Relaxed crystal structures

CsBiF6 (F-43m), relaxed in r2SCAN:
{"group": "F-43m", "cell": {"a": 9.31}, "sites": [["Cs", "4c", 0.25, 0.25, 0.25], ["Bi", "4a", 0, 0, 0], ["F", "24f", 0.2152, 0, 0]]}

CsOsF6 (R-3), relaxed in r2SCAN:
{"group": "R-3", "cell": {"a": 7.854, "c": 8.005}, "sites": [["Cs", "3b", 0, 0, 0.5], ["Os", "3a", 0, 0, 0], ["F", "18f", 0.1654, 0.2147, 0.1386]]}

CsIrF6 (I-4m2), relaxed in r2SCAN:
{"group": "I-4m2", "cell": {"a": 7.276, "c": 6.672}, "sites": [["Cs", "2c", 0, 0.5, 0.25], ["Ir", "2a", 0, 0, 0], ["F", "4e", 0, 0, 0.2774], ["F", "8g", 0.1858, 0.1858, 0]]}

CsAgF2 (P4/mmm), relaxed in r2SCAN:
{"group": "P4/mmm", "cell": {"a": 3.739, "c": 7.073}, "sites": [["Cs", "1d", 0.5, 0.5, 0.5], ["Ag", "1a", 0, 0, 0], ["F", "2g", 0, 0, 0.287]]}
